Relaxed structures from a DFT study of the aqueous equilibrium [MoO2(C2H4NO2)(C2H5NO2)(OH)] ⇌ [MoO3(C2H4NO2)(C2H5NO2)]⁻ + H⁺; ligand, in any protonation state: glycinate

They can include metastable forms and fragments. Learned potentials proposed many of the starting structures.

A dissolved species (4 C, 10 H, 1 Mo, 2 N and 7 O atoms, singlet), relaxed in B3LYP-D4 in a continuum of water:
24
pbc="F F F"
Mo -1.71 0.306 0.213
N -0.614 -1.725 0.577
C -0.103 -1.842 1.949
C -0.775 -0.823 2.854
O -1.45 0.109 2.239
O -0.665 -0.869 4.075
H 0.141 -1.813 -0.105
H -1.281 -2.474 0.377
H 0.976 -1.628 1.967
H -0.251 -2.848 2.366
N 1.397 0.515 -2.173
C 1.655 1.803 -1.48
C 1.172 1.778 -0.03
O 0.462 0.768 0.312
O 1.488 2.719 0.705
H 1.635 0.581 -3.17
H 0.384 0.242 -2.086
H 2.728 2.027 -1.521
H 1.111 2.594 -2.016
O -1.259 -0.018 -1.646
O -2 1.992 0.283
O -3.239 -0.438 0.192
H 1.958 -0.247 -1.772
H -1.758 -0.709 -2.111

A dissolved species (4 C, 12 H, 1 Mo, 2 N and 8 O atoms, singlet), relaxed in B3LYP-D4 in a continuum of water:
27
pbc="F F F"
Mo -1.981 1.92 0.767
N 0.972 -3.084 1.365
C -0.387 -2.487 1.295
C -0.324 -0.972 1.146
O -1.436 -0.389 1.073
O 0.807 -0.419 1.092
H 1.504 -2.723 2.169
H 1.522 -2.872 0.521
H -0.931 -2.752 2.212
H -0.913 -2.923 0.435
N 1.418 -0.08 -1.682
C 1.531 1.364 -2.007
C 0.34 2.165 -1.483
O -0.635 1.48 -1.023
O 0.414 3.4 -1.547
H 0.597 -0.503 -2.135
H 1.306 -0.228 -0.656
H 1.607 1.476 -3.097
H 2.454 1.747 -1.551
O -3.168 1.054 -0.509
O -2.187 3.572 0.366
O -3.011 1.693 2.123
O -0.243 2.07 1.586
H 0.921 -4.107 1.457
H 0.332 1.279 1.46
H -2.756 0.919 -1.378
H 2.249 -0.597 -1.997

A dissolved species (4 C, 8 H, 1 Mo, 2 N and 6 O atoms, singlet), relaxed in B3LYP-D4 in a continuum of water:
21
pbc="F F F"
Mo 0.188 -0.499 1.512
N 1.349 -0.369 -0.549
C 0.962 -1.458 -1.456
C 0.173 -2.516 -0.705
O -0.262 -2.144 0.487
O -0.076 -3.614 -1.17
H 2.335 -0.456 -0.291
H 1.26 0.537 -1.013
H 0.302 -1.073 -2.248
H 1.827 -1.932 -1.942
N -1.403 0.521 0.082
C -1.155 1.961 -0.063
C -0.14 2.43 0.963
O 0.521 1.462 1.575
O 0.082 3.606 1.191
H -1.48 0.073 -0.834
H -2.299 0.359 0.548
H -2.071 2.559 0.039
H -0.725 2.173 -1.054
O 1.66 -0.919 2.263
O -1.051 -0.701 2.666

A dissolved species (4 C, 8 H, 1 Mo, 2 N and 6 O atoms, singlet), relaxed in B3LYP-D4 in a continuum of water:
21
pbc="F F F"
Mo 0.168 -1.511 0.019
N -1.004 0.105 -1.247
C -2.239 0.53 -0.576
C -2.548 -0.386 0.595
O -1.558 -1.188 0.951
O -3.611 -0.37 1.19
H -0.421 0.91 -1.486
H -1.219 -0.363 -2.131
H -2.117 1.543 -0.162
H -3.103 0.548 -1.255
N 0.807 0.508 1.077
C 2.189 0.836 0.703
C 2.553 0.166 -0.61
O 1.732 -0.8 -0.989
O 3.541 0.464 -1.258
H 0.73 0.367 2.087
H 0.188 1.291 0.854
H 2.885 0.441 1.459
H 2.362 1.918 0.618
O 0.911 -2.331 1.316
O -0.248 -2.676 -1.155

A dissolved species (4 C, 10 H, 1 Mo, 2 N and 7 O atoms, singlet), relaxed in B3LYP-D4 in a continuum of water:
24
pbc="F F F"
Mo -0.09 -0.082 -0.445
N 1.609 1.222 -1.223
C 1.847 2.418 -0.41
C 1.453 2.119 1.027
O 0.728 1.056 1.175
O 1.785 2.854 1.958
H 2.436 0.619 -1.236
H 1.4 1.465 -2.194
H 1.205 3.239 -0.765
H 2.892 2.757 -0.457
N -2.084 -1.26 -0.762
C -2.793 -1.487 0.496
C -1.751 -1.603 1.589
O -1.978 -2.081 2.692
O -0.577 -1.122 1.254
H -2.656 -0.747 -1.437
H -1.826 -2.149 -1.198
H -3.43 -2.383 0.479
H -3.426 -0.617 0.731
O -1.092 1.221 -0.888
O 0.318 -0.986 -1.843
O 1.962 -1.164 0.266
H 2.018 -2.083 -0.043
H 2.051 -1.208 1.232

A dissolved species (4 C, 10 H, 1 Mo, 2 N and 7 O atoms, singlet), relaxed in B3LYP-D4 in a continuum of water:
24
pbc="F F F"
Mo -0.356 -1.149 2.101
N 1.532 -1.322 0.717
C 1.248 -2.058 -0.52
C -0.023 -2.876 -0.364
O -0.747 -2.59 0.681
O -0.346 -3.731 -1.185
H 2.253 -1.799 1.264
H 1.893 -0.388 0.513
H 2.072 -2.725 -0.811
H 1.079 -1.352 -1.346
N -0.71 3.138 -1.726
C -1.033 1.714 -1.459
C -0.577 1.288 -0.071
O -0.836 0.083 0.224
O 0.004 2.117 0.663
H 0.302 3.317 -1.663
H -1.17 3.765 -1.051
H -0.534 1.095 -2.217
H -2.118 1.578 -1.554
O 0.445 0.461 2.673
O -2.022 -1.008 2.503
O 0.323 -2.204 3.257
H 0.338 1.229 2.039
H -1.018 3.415 -2.668

A dissolved species (4 C, 12 H, 1 Mo, 2 N and 8 O atoms, singlet), relaxed in B3LYP-D4 in a continuum of water:
27
pbc="F F F"
Mo 0.44 3.004 -0.341
N -2.185 -1.773 0.519
C -2.545 -0.445 -0.04
C -1.307 0.218 -0.638
O -1.221 1.468 -0.482
O -0.468 -0.508 -1.225
H -1.807 -2.399 -0.206
H -1.455 -1.66 1.246
H -3.302 -0.588 -0.824
H -2.962 0.167 0.766
N 1.488 -2.053 0.348
C 2.037 -0.73 0.742
C 0.926 0.158 1.302
O -0.007 -0.374 1.929
O 1.061 1.406 1.091
H 1.034 -2.523 1.143
H 2.222 -2.676 -0.013
H 2.5 -0.273 -0.137
H 2.801 -0.884 1.517
O 2.05 3.647 -0.231
O -0.183 3.681 -1.814
O -0.448 3.818 0.91
O 1.394 1.318 -1.743
H -3.001 -2.236 0.941
H 0.772 -1.924 -0.388
H 1.388 1.621 -2.664
H 0.778 0.537 -1.71

A dissolved species (4 C, 10 H, 1 Mo, 2 N and 7 O atoms, singlet), relaxed in B3LYP-D4 in a continuum of water:
24
pbc="F F F"
Mo 0.717 0.139 -3.007
N -0.133 1.962 1.525
C 0.931 1.899 0.49
C 1.433 0.463 0.333
O 1.85 0.123 -0.81
O 1.406 -0.277 1.346
H -0.949 1.406 1.22
H -0.443 2.928 1.693
H 0.527 2.282 -0.452
H 1.766 2.537 0.813
N -1.023 -1.746 1.643
C -1.028 -2.173 0.223
C -0.959 -0.947 -0.676
O -1.455 0.121 -0.319
O -0.334 -1.141 -1.79
H -1.822 -1.136 1.86
H -0.148 -1.214 1.84
H -1.954 -2.729 0.017
H -0.167 -2.829 0.053
O 2.289 -0.375 -3.519
O 0.681 1.857 -2.812
O -0.311 -0.165 -4.367
H 0.194 1.571 2.42
H -1.065 -2.557 2.274

A dissolved species with 12 outer waters (4 C, 34 H, 1 Mo, 2 N and 19 O atoms, singlet), relaxed in B3LYP-D4 in a continuum of water:
60
pbc="F F F"
Mo -0.715 -1.954 2.686
N 0.988 -2.346 1.133
C 0.486 -2.879 -0.136
C -0.99 -3.203 -0.026
O -1.518 -3.074 1.152
O -1.643 -3.572 -1.008
H 1.655 -2.992 1.579
H 1.516 -1.485 0.979
H 1.011 -3.801 -0.43
H 0.617 -2.153 -0.95
N 0.18 1.929 -1.454
C -0.586 0.774 -0.95
C -0.347 0.466 0.512
O -1.084 -0.45 0.987
O 0.552 1.051 1.159
H 1.182 1.842 -1.246
H -0.169 2.823 -1.036
H -0.309 -0.12 -1.527
H -1.654 0.957 -1.118
O 0.46 -0.592 3.31
O -2.273 -1.514 3.255
O -0.2 -3.238 3.677
H 0.535 0.185 2.697
H 0.052 1.966 -2.496
O 3.262 -3.596 2.619
H 4.015 -3.802 2.047
H 3.373 -2.641 2.854
O 0.778 3.746 1.92
H 1.723 3.857 1.661
H 0.632 2.787 1.793
O -3.547 -1.448 -1.873
H -3.017 -2.191 -1.529
H -3.662 -0.843 -1.1
O -0.945 4.134 -0.127
H -0.935 5.028 -0.501
H -0.321 4.148 0.648
O 3.306 0.868 1.062
H 3.64 0.48 0.239
H 2.328 0.876 0.966
O -0.482 -3.138 -3.519
H -0.857 -3.347 -2.632
H 0.472 -3.059 -3.369
O -0.532 1.636 -4.124
H -0.994 0.756 -4.075
H 0.156 1.526 -4.797
O -1.852 -0.74 -3.963
H -2.49 -0.853 -3.219
H -1.281 -1.538 -3.886
O -3.765 0.149 0.381
H -2.887 -0.143 0.702
H -3.646 1.112 0.211
O 3.477 3.665 1.212
H 3.518 2.686 1.104
H 3.695 4.023 0.338
O 3.259 -0.92 3.287
H 3.403 -0.336 2.511
H 2.289 -0.862 3.431
O -3.454 2.896 -0.056
H -2.566 3.323 -0.053
H -3.84 3.142 -0.911

A dissolved species with 12 outer waters (4 C, 34 H, 1 Mo, 2 N and 19 O atoms, singlet), relaxed in B3LYP-D4 in a continuum of water:
60
pbc="F F F"
Mo 0.337 -0.858 0.546
N 2.261 -1.187 -0.676
C 2.176 -2.324 -1.599
C 0.741 -2.805 -1.709
O -0.098 -2.262 -0.873
O 0.401 -3.662 -2.522
H 3.035 -1.293 -0.004
H 2.426 -0.319 -1.188
H 2.772 -3.168 -1.221
H 2.545 -2.073 -2.603
N -1.471 3.457 -2.437
C -0.7 2.221 -2.707
C -0.105 1.673 -1.418
O 0.057 0.42 -1.364
O 0.199 2.484 -0.506
H -0.895 4.161 -1.957
H -2.299 3.226 -1.816
H 0.118 2.45 -3.406
H -1.365 1.482 -3.166
O 1.226 0.703 1.123
O -1.339 -0.525 0.812
O 0.821 -1.932 1.779
H 0.957 1.516 0.597
H -1.819 3.876 -3.308
O -1.828 2.194 1.546
H -1.801 1.228 1.391
H -1.09 2.515 0.992
O -2.327 -3.488 -3.183
H -2.861 -3.397 -2.36
H -1.404 -3.637 -2.881
O -3.477 2.538 -0.786
H -3.493 1.577 -1.011
H -3.042 2.551 0.093
O -2.24 -0.802 -3.684
H -2.279 -1.79 -3.603
H -2.854 -0.581 -4.4
O -3.864 -2.925 -0.923
H -4.809 -3.108 -1.034
H -3.783 -1.944 -0.982
O 3.563 3.48 3.9
H 3.372 4.095 3.177
H 2.88 2.771 3.81
O -3.268 -0.207 -1.202
H -2.858 -0.348 -2.091
H -2.533 -0.281 -0.557
O 4.263 -1.457 1.533
H 5.213 -1.323 1.661
H 3.836 -1.236 2.397
O 2.966 -3.963 1.421
H 2.088 -3.555 1.509
H 3.559 -3.182 1.419
O 1.715 1.448 3.701
H 0.811 1.725 3.99
H 1.587 1.221 2.751
O 2.725 -1.153 3.811
H 2.015 -1.584 3.3
H 2.39 -0.236 3.933
O -0.9 2.216 4.183
H -1.004 3.112 4.537
H -1.251 2.264 3.261

A dissolved species (4 C, 9 H, 1 Mo, 2 N and 7 O atoms, charge -1, singlet), relaxed in B3LYP-D4 in a continuum of water:
23
pbc="F F F"
Mo -1 -1.211 0.315
N -0.405 0.397 1.879
C 0.444 -0.128 2.954
C 1.189 -1.37 2.483
O 0.747 -1.909 1.401
O 2.135 -1.82 3.143
H 0.088 1.118 1.348
H -1.25 0.832 2.256
H -0.189 -0.437 3.801
H 1.162 0.616 3.327
N -0.715 1.539 -2.255
C 0.329 0.673 -2.857
C 1.24 0.044 -1.797
O 2.319 -0.43 -2.193
O 0.825 0.041 -0.594
H -1.287 0.998 -1.54
H -0.302 2.349 -1.778
H 0.921 1.263 -3.568
H -0.176 -0.134 -3.407
O -2.004 0.034 -0.43
O -0.65 -2.369 -0.939
O -2.071 -1.995 1.425
H -1.352 1.9 -2.975

A dissolved species (4 C, 9 H, 1 Mo, 2 N and 7 O atoms, charge -1, singlet), relaxed in B3LYP-D4 in a continuum of water:
23
pbc="F F F"
Mo -0.616 -0.362 1.257
N -1.175 -1.437 -0.758
C -2.383 -0.849 -1.353
C -2.577 0.577 -0.86
O -3.394 1.331 -1.383
O -1.841 0.922 0.157
H -1.325 -2.423 -0.531
H -0.402 -1.419 -1.426
H -3.269 -1.42 -1.036
H -2.356 -0.853 -2.452
N 0.921 0.622 -0.32
C 2.018 1.476 0.173
C 3.128 0.733 0.922
O 4.088 1.429 1.323
O 3.04 -0.528 1.076
H 0.334 1.194 -0.932
H 1.319 -0.101 -0.926
H 2.503 2.007 -0.662
H 1.603 2.239 0.846
O -1.915 -1.212 1.99
O -0.163 0.91 2.315
O 0.762 -1.612 1.366
H 1.703 -1.224 1.214

A dissolved species (4 C, 9 H, 1 Mo, 2 N and 7 O atoms, charge -1, singlet), relaxed in B3LYP-D4 in a continuum of water:
23
pbc="F F F"
Mo -1.23 -1.145 0.334
N -0.323 0.49 1.712
C 0.424 -0.06 2.848
C 0.911 -1.469 2.529
O 0.364 -2.031 1.509
O 1.758 -2.015 3.248
H 0.292 1.034 1.102
H -1.062 1.121 2.028
H -0.243 -0.142 3.72
H 1.279 0.569 3.138
N -0.324 1.669 -2.037
C 0.451 0.675 -2.818
C 1.118 -0.371 -1.921
O 1.942 -1.13 -2.462
O 0.786 -0.391 -0.693
H -1.051 1.174 -1.441
H 0.282 2.21 -1.409
H 1.209 1.196 -3.417
H -0.242 0.165 -3.503
O -1.992 0.184 -0.541
O -1.133 -2.478 -0.785
O -2.414 -1.587 1.515
H -0.801 2.334 -2.657

A dissolved species (4 C, 9 H, 1 Mo, 2 N and 7 O atoms, charge -1, singlet), relaxed in B3LYP-D4 in a continuum of water:
23
pbc="F F F"
Mo -1.4 -0.523 -0.298
N -0.64 -1.462 1.673
C 0.099 -2.714 1.476
C 0.693 -2.763 0.073
O 0.215 -1.909 -0.763
O 1.555 -3.605 -0.212
H -1.421 -1.594 2.318
H -0.033 -0.746 2.079
H -0.595 -3.565 1.559
H 0.895 -2.856 2.221
N 0.654 2.143 -1.985
C 0.592 2.828 -0.671
C 0.756 1.854 0.5
O 0.631 0.611 0.252
O 0.993 2.35 1.616
H 1.573 1.711 -2.14
H 0.494 2.806 -2.752
H 1.367 3.603 -0.631
H -0.391 3.313 -0.587
O -2.613 -1.746 -0.458
O -2.142 0.706 0.682
O -1.204 0.182 -1.908
H -0.079 1.375 -2.044

A dissolved species (4 C, 9 H, 1 Mo, 2 N and 7 O atoms, charge -1, singlet), relaxed in B3LYP-D4 in a continuum of water:
23
pbc="F F F"
Mo -1.183 -0.78 -0.75
N -0.442 -1.324 1.382
C 0.282 -2.6 1.44
C 0.852 -2.951 0.071
O 0.38 -2.278 -0.92
O 1.691 -3.854 -0.043
H -1.235 -1.322 2.026
H 0.165 -0.551 1.658
H -0.417 -3.406 1.711
H 1.09 -2.592 2.185
N -0.362 2.792 0.152
C 0.563 2.713 -1.005
C 1.312 1.378 -1.056
O 0.847 0.417 -0.362
O 2.319 1.325 -1.784
H -1.046 1.978 0.142
H -0.899 3.668 0.134
H -0.033 2.815 -1.923
H 1.274 3.547 -0.956
O -2.414 -1.995 -0.717
O -1.954 0.62 -0.003
O -0.94 -0.365 -2.425
H 0.147 2.763 1.044

A dissolved species with 12 outer waters (4 C, 33 H, 1 Mo, 2 N and 19 O atoms, charge -1, singlet), relaxed in B3LYP-D4 in a continuum of water:
59
pbc="F F F"
Mo -1.112 -1.405 0.188
N -0.598 -0.034 1.988
C 0.232 -0.705 2.991
C 1.025 -1.819 2.334
O 0.584 -2.238 1.207
O 2.032 -2.302 2.888
H -0.125 0.819 1.661
H -1.486 0.265 2.396
H -0.409 -1.181 3.75
H 0.911 -0.014 3.508
N -0.405 2.205 -1.005
C 0.449 1.663 -2.084
C 0.964 0.27 -1.746
O 1.526 -0.374 -2.657
O 0.809 -0.142 -0.553
H -1.104 1.482 -0.724
H 0.142 2.448 -0.153
H 1.307 2.332 -2.24
H -0.133 1.624 -3.012
O -2.027 -0.009 -0.424
O -0.79 -2.398 -1.194
O -2.261 -2.276 1.145
H -0.936 3.017 -1.348
O -0.523 -0.714 -4.568
H -0.35 -0.203 -5.373
H 0.283 -0.6 -4.018
O -2.604 0.362 -3.06
H -1.859 -0.002 -3.595
H -2.377 0.162 -2.12
O 2.671 -2.88 -1.946
H 2.265 -1.999 -2.097
H 2.96 -2.883 -1.014
O -3.882 -0.667 2.854
H -3.356 -1.297 2.321
H -3.842 0.161 2.329
O 3.688 -3.033 0.796
H 4.518 -3.443 1.082
H 3.134 -2.945 1.606
O 0.945 2.521 1.484
H 0.701 3.241 2.085
H 1.786 2.14 1.852
O -3.596 1.567 1.137
H -3.008 2.238 1.517
H -3.016 1.035 0.538
O 3.432 -0.493 4.451
H 2.917 -1.193 3.985
H 2.932 -0.314 5.261
O 3.264 1.409 2.37
H 3.41 0.769 1.627
H 3.266 0.842 3.173
O 3.475 -0.298 0.268
H 3.695 -1.234 0.469
H 2.526 -0.325 0.023
O -2.576 3.133 -2.762
H -2.382 3.553 -3.613
H -2.592 2.165 -2.956
O -4.894 -1.06 -3.62
H -4.08 -0.532 -3.43
H -5.528 -0.416 -3.968

A dissolved species with 12 outer waters (4 C, 33 H, 1 Mo, 2 N and 19 O atoms, charge -1, singlet), relaxed in B3LYP-D4 in a continuum of water:
59
pbc="F F F"
Mo -0.026 -1.409 0.33
N 0.429 0.179 1.917
C 1.109 -0.367 3.096
C 1.85 -1.647 2.736
O 1.506 -2.186 1.615
O 2.69 -2.132 3.501
H 1.025 0.904 1.497
H -0.445 0.646 2.192
H 0.367 -0.634 3.864
H 1.811 0.352 3.541
N 0.801 0.771 -2.641
C 2.031 -0.044 -2.755
C 2.633 -0.351 -1.387
O 3.853 -0.628 -1.342
O 1.872 -0.317 -0.376
H 0.109 0.339 -1.991
H 1.004 1.716 -2.24
H 2.757 0.49 -3.38
H 1.779 -0.996 -3.244
O -0.886 -0.165 -0.583
O 0.398 -2.64 -0.839
O -1.285 -2.091 1.321
H 0.353 0.894 -3.556
O -1.165 -3.241 3.855
H -1.178 -2.831 2.963
H -0.424 -2.809 4.307
O -2.71 -0.551 -2.55
H -2.05 -0.377 -1.835
H -2.628 0.203 -3.152
O -3.826 2.958 -0.949
H -3.932 3.173 -1.887
H -4.168 2.03 -0.857
O 4.522 0.429 1.15
H 5.42 0.788 1.083
H 4.37 -0.035 0.293
O -3.504 -0.53 1.726
H -4.106 -0.98 2.337
H -2.743 -1.147 1.604
O 1.148 3.094 -1.091
H 1.238 3.996 -1.432
H 0.226 3.03 -0.726
O -2.12 1.77 2.541
H -2.675 0.994 2.31
H -1.857 2.141 1.669
O -1.279 2.484 -0.049
H -1.167 1.524 -0.254
H -2.149 2.727 -0.452
O 2.472 2.368 1.318
H 3.202 1.726 1.181
H 2.145 2.611 0.427
O -4.628 0.354 -0.672
H -4.062 -0.041 -1.371
H -4.248 0.018 0.172
O -0.695 -2.441 -3.423
H -0.266 -2.538 -2.547
H -1.442 -1.835 -3.245
O 2.972 -3.625 -1.303
H 2.059 -3.3 -1.137
H 3.513 -2.819 -1.279
